Relaxed structures from a DFT study of these cases:
- O on As's site with added H near the interface of Al2O3 on As-terminated In0.5Ga0.5As(001)
- O on As's site near the interface of Al2O3 on As-terminated In0.5Ga0.5As(001)

They can include metastable forms and reference structures, such as a clean host or a free molecule. Learned potentials proposed many of the starting structures, and made any amorphous part.

A periodic cell (Al58As55Ga24H5In24O82, charge +1, net moment 1 μB), relaxed in HSE06:
248
Lattice="11.849 0 0 0 11.7451 0 -0.5169 -0.4714 31.2563" pbc="T T T"
As 0.893 0.715 0.209
As 4.142 4.713 0.215
As 7.959 2.07 0.263
As 8.095 7.74 0.259
As 10.628 4.816 0.392
H 5.245 5.737 0.428
As 0.636 6.483 0.502
As 3.427 9.32 0.639
As 9.572 9.684 0.647
In 11.781 2.739 1.546
In 5.762 8.717 1.541
Ga 2.62 11.454 1.586
Ga 8.503 -0.009 1.746
In 5.694 2.92 1.673
Ga 8.975 5.92 1.84
Ga 2.597 5.708 1.891
In 11.661 8.594 1.872
As 4.076 1.293 2.99
As 10.066 1.376 3.097
As 7.351 4.401 3.091
As 4.161 7.184 3.163
As 7.217 10.164 3.192
As 1.382 4.104 3.276
As 1.359 10.12 3.281
As 10.102 7.27 3.492
Ga 8.657 2.82 4.547
Ga 2.812 2.709 4.65
Ga 2.772 8.627 4.646
In 11.556 11.602 4.644
In 5.618 11.654 4.612
In 11.679 5.627 4.743
In 5.679 5.703 4.663
Ga 8.613 8.736 4.74
As 7.281 1.354 6.046
As 1.382 1.279 6.099
As 4.129 4.197 6.135
As 9.984 4.219 6.13
As 1.402 7.177 6.128
As 7.237 7.218 6.134
As 4.085 10.15 6.11
As 10.003 10.167 6.172
In 11.629 2.759 7.548
Ga 8.627 -0.097 7.555
In 5.721 2.76 7.603
Ga 2.737 5.693 7.553
Ga 8.628 5.743 7.561
In 11.624 8.646 7.576
In 5.671 8.704 7.598
Ga 2.717 11.575 7.595
As 10.034 1.303 9.024
As 1.34 4.261 9.017
As 4.056 7.197 9.007
As 9.996 7.198 9.042
As 7.278 10.188 9.042
As 4.102 1.299 9.064
As 7.279 4.278 9.056
As 1.35 10.119 9.069
Ga 8.693 2.796 10.443
In 11.609 -0.153 10.528
Ga 2.703 2.79 10.459
In 11.56 5.688 10.492
In 5.632 5.758 10.466
Ga 2.703 8.62 10.509
Ga 8.646 8.717 10.486
In 5.705 -0.136 10.563
As 4.025 4.294 11.945
As 7.208 7.254 11.904
As 1.332 1.385 11.955
As 7.357 1.388 11.973
As 10.019 4.175 11.991
As 1.279 7.155 11.96
As 4.125 10.061 11.952
As 10.011 10.148 12.013
Ga 8.469 5.639 13.217
Ga 2.768 -0.125 13.27
In 5.732 2.906 13.311
Ga 2.571 5.654 13.432
Ga 8.719 -0.042 13.476
In 11.528 8.576 13.465
In 5.715 8.673 13.531
In 11.617 2.769 13.565
O 7.123 4.516 14.113
As 4.166 1.323 14.743
As 1.345 10.223 14.716
As 9.793 6.993 14.813
As 3.918 7.166 14.81
H 7.572 4.145 14.895
As 7.345 10.264 14.878
As 10.104 1.301 15.126
As 1.31 4.242 15.097
Ga 8.732 8.732 16.224
Ga 2.777 8.9 16.201
Ga 2.734 2.544 16.347
In 5.578 -0.176 16.359
In 11.435 5.758 16.442
In -0.105 11.471 16.544
Ga 8.803 2.868 16.644
In 5.075 5.941 16.752
As 0.671 7.962 17.406
As 6.502 8.003 17.512
As 4.576 3.568 17.637
As 2.113 0.55 17.691
H 8.353 0.229 17.793
As 7.287 1.309 17.841
As 10.572 9.44 17.826
As 4.58 9.623 17.814
As 10.043 4.506 18.321
H 0.98 7.647 18.855
Al 3.077 3.942 19.424
O 9.664 -0.224 19.752
O 1.477 4.657 19.765
O 6.913 5.915 19.828
Al -0.095 3.755 19.911
Al 6.938 7.858 19.91
Al 1.601 1.032 20.007
O 0.041 1.97 19.951
Al 8.665 5.723 20.004
O 6.98 9.638 20.171
O 4.597 0.313 20.347
Al 7.486 1.737 20.273
O 2.829 2.429 20.443
O 8.799 7.501 20.401
Al 10.448 1.073 20.517
O 9.16 2.344 20.548
O 3.876 5.157 20.545
Al 8.395 10.676 20.509
O 6.078 2.762 20.743
Al 5.716 10.829 20.721
Al 4.495 1.907 20.834
Al 5.515 5.762 20.885
O 7.204 0.154 21.036
Al 2.185 5.829 21.048
O 5.486 7.529 21.095
O 1.167 -0.132 21.23
O 2.68 7.51 21.408
O 11.207 3.846 21.638
O 8.778 4.968 21.628
O 0.437 6.376 21.599
Al 9.873 8.249 21.669
O -0.271 8.881 21.827
O 9.177 9.879 21.877
Al 9.364 3.331 22.043
Al 4.173 8.322 22.032
O 4.79 10.03 22.062
O 10.551 0.775 22.294
Al 0.68 10.405 22.342
O 6.265 5.13 22.407
Al 1.122 7.853 22.375
O 4.374 2.671 22.517
Al 6.176 3.332 22.481
O 2.042 4.789 22.53
O 7.804 2.564 22.649
Al 0.232 5.001 22.66
Al 7.945 5.899 22.944
Al 2.762 3.283 22.951
O 9.3 7.172 22.992
O 1.97 9.402 23.011
Al 9.76 10.853 23.229
Al 11.447 1.885 23.352
O 1.282 2.465 23.376
Al 4.817 10.98 23.619
O 5.913 0.765 23.747
O 10.116 3.017 23.703
O 4.129 7.721 23.732
O 11.439 10.72 23.804
O 8.502 0.031 24.022
Al 7.501 1.485 24.021
O 1.259 7.312 24.08
O 3.571 0.518 24.161
O 7.11 7.067 24.234
O 6.117 3.163 24.321
O -0.37 5.179 24.342
O 8.327 4.861 24.408
O 6.161 10.033 24.405
Al 4.674 1.929 24.495
O 9.074 9.448 24.524
Al 8.828 7.727 24.627
Al 2.602 8.578 24.562
O 3.276 3.312 24.703
Al 5.419 7.192 24.803
Al 9.98 4.311 24.93
O 3.791 9.966 24.867
O -0.011 1.379 25.014
Al 7.747 10.462 24.983
Al 6.694 4.626 25.131
Al 1.521 2.357 25.284
O 5.138 5.491 25.295
Al 0.829 6.134 25.334
Al -0.117 -0.308 25.395
Al 3.046 -0.309 25.704
O 7.917 1.668 25.815
Al 3.633 4.637 25.878
O 1.375 10.729 25.931
O 2.473 5.889 25.959
O 9.604 6.978 25.951
Al 5.355 9.847 26.021
O 2.488 1.284 26.324
O 4.974 1.957 26.298
O 0.99 3.645 26.297
O 5.356 8.092 26.334
O 2.243 8.424 26.314
O 10.342 0.038 26.488
O 9.875 3.456 26.469
Al 9.548 1.667 26.616
O 7.146 10.252 26.615
Al 6.587 2.322 26.793
O 6.829 4.085 26.773
O 0.308 6.721 26.924
O 4.441 11.098 26.902
Al 10.589 7.557 27.261
O 11.162 9.252 27.269
Al 1.153 9.543 27.341
O 3.54 3.849 27.492
Al 2.158 6.978 27.492
Al 3.523 2.029 27.577
Al 1.124 3.645 28.024
Al 10.657 10.826 27.999
Al 5.223 7.61 28.066
Al 9.71 3.7 28.331
O 3.852 6.514 28.253
Al 7.726 10.006 28.276
O 9.402 1.923 28.383
Al 6.773 4.84 28.369
O 6.605 6.575 28.437
O 8.44 8.449 28.368
O 0.501 11.117 28.37
O 6.93 2.011 28.452
O 1.886 2.123 28.655
O 11.37 4.094 28.711
O 1.697 5.292 28.721
O 1.799 8.444 28.656
O 9.08 11.106 28.732
Al 4.78 11.207 28.668
O 8.48 4.909 28.768
O 10.354 6.748 28.841
O 4.723 9.146 28.803
O 4.487 1.325 28.925
Al 3.635 4.889 29.007
O 6.577 11.153 29.03
Al 8.455 6.851 29.108
Al 8.026 0.791 29.228
O 5.452 4.089 29.246
O 3.007 11.034 29.21
Al 1.574 0.444 29.366
Al -0.075 5.73 29.352
Al 3.075 9.27 29.595
Al 5.699 2.347 29.721
H 9.47 9.431 30.476

A periodic cell (Al58As55Ga24H5In24O82), relaxed in HSE06:
248
Lattice="11.849 0 0 0 11.7451 0 -0.5169 -0.4714 31.2563" pbc="T T T"
As 0.894 0.746 0.201
As 4.137 4.733 0.215
As 7.944 2.081 0.252
As 8.078 7.755 0.255
As 10.608 4.835 0.402
H 5.238 5.76 0.43
As 0.62 6.499 0.507
As 3.408 9.342 0.638
As 9.549 9.7 0.656
In 11.76 2.755 1.561
In 5.734 8.735 1.565
Ga 2.6 11.475 1.601
In 5.675 2.945 1.69
Ga 8.481 0.009 1.761
Ga 2.581 5.725 1.899
Ga 8.951 5.944 1.854
In 11.639 8.612 1.89
As 4.048 1.32 3.01
As 10.039 1.399 3.116
As 7.321 4.431 3.115
As 4.129 7.206 3.185
As 7.187 10.191 3.209
As 1.356 4.13 3.289
As 1.33 10.147 3.299
As 10.072 7.296 3.511
In 5.587 -0.064 4.641
Ga 8.626 2.847 4.576
Ga 2.776 2.739 4.681
In 5.639 5.732 4.704
Ga 2.737 8.653 4.677
In 11.524 11.625 4.679
In 11.646 5.649 4.769
Ga 8.579 8.765 4.77
As 1.338 1.319 6.133
As 7.241 1.389 6.076
As 4.048 10.181 6.137
As 4.075 4.233 6.176
As 9.943 4.252 6.159
As 1.356 7.207 6.158
As 7.193 7.26 6.17
As 9.958 10.201 6.209
Ga 8.582 -0.057 7.608
In 5.68 2.802 7.642
In 11.579 2.794 7.6
Ga 2.668 5.725 7.615
Ga 8.578 5.775 7.603
In 11.573 8.669 7.62
Ga 2.679 11.61 7.627
In 5.631 8.751 7.657
As 4.01 7.229 9.042
As 4.053 1.344 9.092
As 9.975 1.353 9.084
As 1.246 4.311 9.093
As 7.231 4.318 9.1
As 9.937 7.231 9.087
As 1.298 10.16 9.089
As 7.225 10.251 9.109
Ga 2.643 2.825 10.498
Ga 8.636 2.849 10.531
In 5.579 5.795 10.528
Ga 2.643 8.656 10.533
Ga 8.591 8.752 10.548
In 11.56 -0.12 10.569
In 5.665 -0.037 10.644
In 11.424 5.705 10.613
As 1.267 1.427 11.994
As 3.974 4.306 11.972
As 1.21 7.196 11.981
As 7.157 7.29 11.957
As 4.061 10.123 11.95
As 7.286 1.503 12.092
As 9.963 10.195 12.058
As 9.835 4.246 12.163
Ga 2.716 -0.087 13.303
Ga 2.538 5.704 13.429
Ga 8.681 0.02 13.533
In 5.729 3.109 13.497
Ga 8.174 5.653 13.496
In 11.471 8.606 13.515
In 5.636 8.731 13.524
In 11.556 2.825 13.612
O 6.688 4.842 14.386
As 4.162 1.342 14.742
As 3.918 7.165 14.812
As 1.357 10.202 14.762
As 9.738 7.017 14.872
As 7.327 10.275 14.881
As 1.312 4.266 15.109
As 10.127 1.297 15.187
H 8.143 3.984 15.918
In 5.561 5.673 16.169
Ga 2.792 8.841 16.24
Ga 8.702 8.759 16.285
In 5.553 -0.188 16.362
Ga 2.775 2.561 16.368
In 11.414 5.754 16.449
In -0.082 11.469 16.574
Ga 8.832 2.82 16.679
As 0.664 7.948 17.427
As 6.561 7.886 17.429
As 4.659 3.575 17.574
As 2.147 0.555 17.692
H 8.354 0.134 17.795
As 7.332 1.256 17.817
As 4.657 9.53 17.798
As 10.59 9.454 17.855
As 10.092 4.44 18.334
H 0.971 7.615 18.873
Al 3.141 3.954 19.354
O 9.699 -0.235 19.747
O 1.529 4.646 19.745
O 6.965 5.88 19.81
Al 6.983 7.817 19.844
Al -0.038 3.738 19.9
Al 1.65 1.023 20.001
O 0.085 1.953 19.962
Al 8.716 5.688 19.981
O 7.022 9.6 20.118
Al 7.521 1.697 20.227
O 4.623 0.294 20.338
O 2.881 2.44 20.414
O 8.847 7.47 20.375
Al 10.483 1.062 20.502
O 9.187 2.318 20.546
O 3.921 5.142 20.528
Al 8.427 10.645 20.475
O 6.13 2.736 20.728
Al 5.742 10.791 20.661
Al 4.539 1.9 20.795
Al 5.56 5.738 20.851
O 7.229 0.117 21.003
Al 2.232 5.811 21.022
O 5.534 7.504 21.062
O 1.215 -0.134 21.238
O 2.72 7.496 21.393
O 11.254 3.821 21.634
O 8.824 4.95 21.619
O 0.474 6.362 21.578
Al 9.906 8.232 21.641
O -0.237 8.867 21.81
O 9.205 9.86 21.859
Al 9.397 3.311 22.03
Al 4.225 8.295 21.999
O 4.832 10.005 22.033
O 10.584 0.754 22.282
Al 1.159 7.84 22.35
Al 0.711 10.393 22.329
O 6.304 5.113 22.387
O 4.418 2.65 22.499
Al 6.218 3.314 22.461
O 2.084 4.784 22.516
Al 0.274 4.99 22.641
O 7.843 2.555 22.657
Al 2.804 3.271 22.911
Al 7.98 5.883 22.919
O 9.326 7.162 22.973
O 1.997 9.391 22.999
Al 9.793 10.852 23.197
Al -0.359 1.88 23.319
O 1.324 2.458 23.35
Al 4.851 10.967 23.587
O 5.949 0.749 23.746
O 10.153 3 23.692
O 4.166 7.713 23.712
O -0.385 10.7 23.792
O 8.536 0.017 24.012
Al 7.536 1.471 24.013
O 3.604 0.507 24.139
O 1.295 7.298 24.058
O 7.138 7.045 24.227
O 6.144 3.157 24.309
O -0.338 5.169 24.325
O 8.363 4.851 24.394
O 6.188 10.013 24.384
Al 4.705 1.921 24.47
Al 2.635 8.568 24.538
O 9.099 9.431 24.513
Al 8.856 7.712 24.608
O 3.304 3.305 24.679
Al 5.448 7.186 24.79
O 3.82 9.959 24.848
Al 10.013 4.296 24.909
O 0.031 1.369 24.982
Al 7.775 10.445 24.961
Al 6.723 4.626 25.108
Al 1.557 2.354 25.255
O 5.162 5.486 25.282
Al 0.858 6.128 25.312
Al -0.089 -0.312 25.372
Al 3.074 -0.315 25.68
O 7.945 1.661 25.806
Al 3.66 4.628 25.856
O 2.498 5.88 25.947
O 9.627 6.972 25.941
O 1.401 10.728 25.921
Al 5.378 9.843 25.998
O 2.517 1.278 26.303
O 4.998 1.953 26.281
O 1.015 3.633 26.28
O 5.378 8.088 26.323
O 2.269 8.419 26.294
O 10.379 0.045 26.478
O 9.904 3.452 26.456
Al 9.572 1.664 26.606
O 7.168 10.251 26.596
Al 6.61 2.323 26.772
O 6.852 4.087 26.756
O 0.335 6.719 26.901
O 4.462 11.087 26.888
Al 10.618 7.55 27.243
O 11.185 9.248 27.257
Al 1.178 9.54 27.322
O 3.563 3.847 27.476
Al 2.181 6.976 27.472
Al 3.545 2.027 27.556
Al 1.14 3.641 28.008
Al 10.681 10.825 27.985
Al 5.24 7.61 28.057
O 3.869 6.512 28.242
Al 9.728 3.701 28.314
Al 7.746 10.009 28.258
O 9.42 1.925 28.374
O 6.949 2.015 28.434
Al 6.789 4.838 28.354
O 6.622 6.572 28.426
O 8.452 8.452 28.366
O 0.524 11.111 28.366
O 1.905 2.12 28.637
O 1.824 8.443 28.638
O -0.462 4.09 28.706
O 1.711 5.286 28.711
O 9.101 11.11 28.713
Al 4.797 11.205 28.654
O 8.497 4.909 28.755
O 10.375 6.746 28.826
O 4.738 9.143 28.801
O 4.506 1.324 28.907
Al 3.65 4.886 28.995
O 6.596 11.155 29.013
Al 8.471 6.852 29.1
Al 8.042 0.795 29.217
O 5.467 4.09 29.236
O 3.027 11.037 29.203
Al 1.592 0.446 29.357
Al -0.06 5.724 29.355
Al 3.089 9.273 29.59
Al 5.717 2.345 29.705
H 9.451 9.458 30.487

A periodic cell (Al58As55Ga24H5In24O82), relaxed in HSE06:
248
Lattice="11.849 0 0 0 11.7451 0 -0.5169 -0.4714 31.2563" pbc="T T T"
As 0.901 0.72 0.206
As 4.143 4.712 0.206
As 7.961 2.075 0.257
As 8.099 7.74 0.256
As 10.626 4.808 0.386
H 5.245 5.737 0.427
As 0.634 6.476 0.496
As 3.432 9.321 0.635
As 9.576 9.683 0.644
In 11.783 2.736 1.55
In 5.763 8.716 1.544
Ga 2.623 11.453 1.586
Ga 8.507 -0.009 1.742
In 5.694 2.919 1.67
Ga 8.976 5.916 1.836
Ga 2.599 5.703 1.887
In 11.664 8.588 1.872
As 4.08 1.289 2.988
As 10.069 1.372 3.096
As 7.352 4.399 3.086
As 4.164 7.178 3.16
As 7.222 10.163 3.189
As 1.387 4.101 3.275
As 1.362 10.116 3.277
As 10.104 7.264 3.49
Ga 8.658 2.818 4.547
Ga 2.776 8.623 4.645
In 11.561 11.597 4.648
In 5.623 11.651 4.616
Ga 2.815 2.705 4.653
In 11.682 5.623 4.748
In 5.682 5.699 4.668
Ga 8.617 8.732 4.742
As 7.284 1.354 6.043
As 1.387 1.274 6.1
As 4.134 4.189 6.135
As 9.986 4.211 6.127
As 1.407 7.173 6.125
As 7.241 7.214 6.134
As 4.089 10.143 6.107
As 10.008 10.161 6.171
Ga 8.634 -0.097 7.555
In 5.722 2.753 7.614
In 11.629 2.75 7.555
Ga 2.739 5.687 7.557
Ga 8.632 5.735 7.567
In 11.631 8.639 7.584
In 5.674 8.698 7.605
Ga 2.723 11.566 7.6
As 10.04 1.293 9.029
As 1.34 4.255 9.014
As 4.059 7.189 9.007
As 10.006 7.185 9.04
As 7.282 10.191 9.03
As 4.105 1.286 9.067
As 7.28 4.272 9.058
As 1.356 10.112 9.072
Ga 2.697 2.778 10.463
Ga 8.694 2.787 10.454
In 5.631 5.749 10.48
In 11.568 5.677 10.509
Ga 2.709 8.611 10.521
Ga 8.657 8.722 10.472
In 11.62 11.584 10.547
In 5.716 -0.143 10.577
As 4.016 4.275 11.938
As 7.214 7.275 11.874
As 1.336 1.381 11.97
As 7.368 1.371 11.979
As 10.029 4.159 11.993
As 1.292 7.145 11.971
As 4.134 10.05 11.957
As 10.02 10.129 12.007
Ga 8.47 5.651 13.178
Ga 2.783 -0.13 13.285
In 5.736 2.898 13.307
Ga 8.764 -0.046 13.494
Ga 2.572 5.628 13.452
In 11.539 8.569 13.482
In 5.721 8.655 13.543
In 11.58 2.712 13.608
O 7.043 4.595 13.984
As 1.365 10.214 14.727
As 4.188 1.307 14.763
H 7.429 4.292 14.842
As 9.801 6.975 14.802
As 3.948 7.12 14.828
As 7.346 10.258 14.869
As 1.288 4.224 15.105
As 10.019 1.32 15.164
Ga 8.742 8.724 16.205
Ga 2.787 8.863 16.206
Ga 2.726 2.531 16.349
In 5.617 -0.177 16.409
Ga 8.459 3.157 16.429
In -0.143 -0.25 16.5
In 11.393 5.722 16.486
In 5.166 5.879 16.747
As 0.669 7.942 17.388
As 6.522 7.991 17.514
H 8.44 0.267 17.747
As 2.088 0.547 17.694
As 4.571 3.527 17.664
As 7.34 1.304 17.807
As 10.582 9.437 17.799
As 4.59 9.594 17.815
As 10.012 4.485 18.362
H 0.982 7.649 18.842
Al 3.073 3.949 19.435
O 9.676 -0.225 19.763
O 1.481 4.669 19.783
O 6.934 5.926 19.85
Al -0.109 3.781 19.914
Al 6.949 7.862 19.913
Al 1.597 1.048 20.013
O 0.041 1.988 19.969
Al 8.698 5.742 20.008
Al 7.486 1.728 20.213
O 6.981 9.642 20.172
O 4.587 0.325 20.347
O 8.801 7.524 20.422
Al 10.444 1.088 20.509
O 2.823 2.45 20.493
Al 8.391 10.685 20.505
O 9.149 2.341 20.564
O 3.884 5.165 20.557
O 6.101 2.766 20.741
Al 5.714 10.839 20.698
Al 4.51 1.925 20.817
Al 5.526 5.769 20.89
O 7.2 0.164 21.032
Al 2.19 5.84 21.053
O 5.491 7.535 21.103
O 1.172 -0.117 21.241
O 2.68 7.522 21.412
O 8.793 4.981 21.642
O 0.44 6.383 21.612
O 11.218 3.833 21.665
Al 9.871 8.27 21.682
O -0.268 8.893 21.832
O 9.175 9.899 21.887
Al 9.361 3.337 22.047
Al 4.178 8.333 22.025
O 4.792 10.042 22.054
O 10.55 0.782 22.296
Al 0.685 10.415 22.342
O 6.273 5.137 22.417
Al 1.122 7.862 22.378
O 4.4 2.672 22.517
Al 6.193 3.337 22.478
O 2.052 4.801 22.54
O 7.815 2.586 22.682
Al 0.241 5.004 22.665
Al 2.772 3.278 22.908
Al 7.956 5.91 22.944
O 9.307 7.185 23.004
O 1.972 9.413 23.015
Al 9.776 10.905 23.204
Al 11.456 1.91 23.333
O 1.295 2.469 23.362
Al 4.826 10.992 23.609
O 10.118 3.022 23.716
O 4.132 7.736 23.731
O 5.923 0.769 23.764
O 11.443 10.731 23.803
O 8.511 0.042 24.03
Al 7.51 1.494 24.03
O 1.262 7.326 24.087
O 3.576 0.529 24.153
O 7.113 7.073 24.243
O 6.117 3.176 24.329
O -0.364 5.188 24.348
O 8.335 4.877 24.416
O 6.165 10.034 24.397
Al 4.679 1.943 24.484
O 9.081 9.451 24.541
Al 8.834 7.735 24.635
Al 2.608 8.591 24.558
O 3.276 3.319 24.685
Al 5.421 7.205 24.8
Al 9.983 4.32 24.929
O 3.797 9.98 24.864
O 0.001 1.396 25
Al 7.754 10.463 24.973
Al 6.695 4.645 25.121
Al 1.537 2.373 25.263
O 5.136 5.505 25.293
Al 0.834 6.143 25.334
Al -0.108 -0.288 25.384
Al 3.051 -0.295 25.694
O 7.925 1.682 25.822
Al 3.633 4.643 25.861
O 1.38 10.743 25.929
O 2.479 5.902 25.959
O 9.608 6.984 25.962
Al 5.358 9.861 26.012
O 2.492 1.296 26.317
O 4.976 1.969 26.295
O 1.003 3.656 26.288
O 5.358 8.106 26.332
O 2.252 8.439 26.314
O 10.359 0.061 26.49
O 9.883 3.471 26.473
Al 9.556 1.683 26.614
O 7.146 10.267 26.608
Al 6.589 2.342 26.784
O 6.831 4.104 26.767
O 0.317 6.732 26.928
O 4.443 11.109 26.899
Al 10.598 7.569 27.261
O 11.169 9.264 27.273
Al 1.16 9.558 27.337
O 3.544 3.862 27.483
Al 2.169 6.994 27.486
Al 3.53 2.041 27.566
Al 1.133 3.655 28.015
Al 10.666 10.842 27.995
Al 5.229 7.625 28.062
Al 9.717 3.714 28.331
O 3.858 6.53 28.254
Al 7.731 10.022 28.266
O 9.408 1.937 28.385
O 6.934 2.03 28.445
Al 6.779 4.855 28.362
O 6.611 6.589 28.433
O 8.44 8.465 28.371
O 0.51 11.129 28.371
O 1.892 2.134 28.65
O -0.47 4.107 28.704
O 1.706 5.3 28.718
O 1.807 8.458 28.654
O 9.086 11.12 28.724
Al 4.785 11.222 28.662
O 8.485 4.923 28.765
O 10.36 6.762 28.842
O 4.731 9.16 28.803
O 4.492 1.34 28.92
Al 3.64 4.9 28.999
O 6.583 11.17 29.022
Al 8.459 6.864 29.104
Al 8.03 0.807 29.219
O 5.457 4.105 29.241
O 3.016 11.047 29.212
Al -0.063 5.743 29.342
Al 1.583 0.457 29.364
Al 3.083 9.283 29.593
Al 5.703 2.362 29.714
H 9.476 9.429 30.472
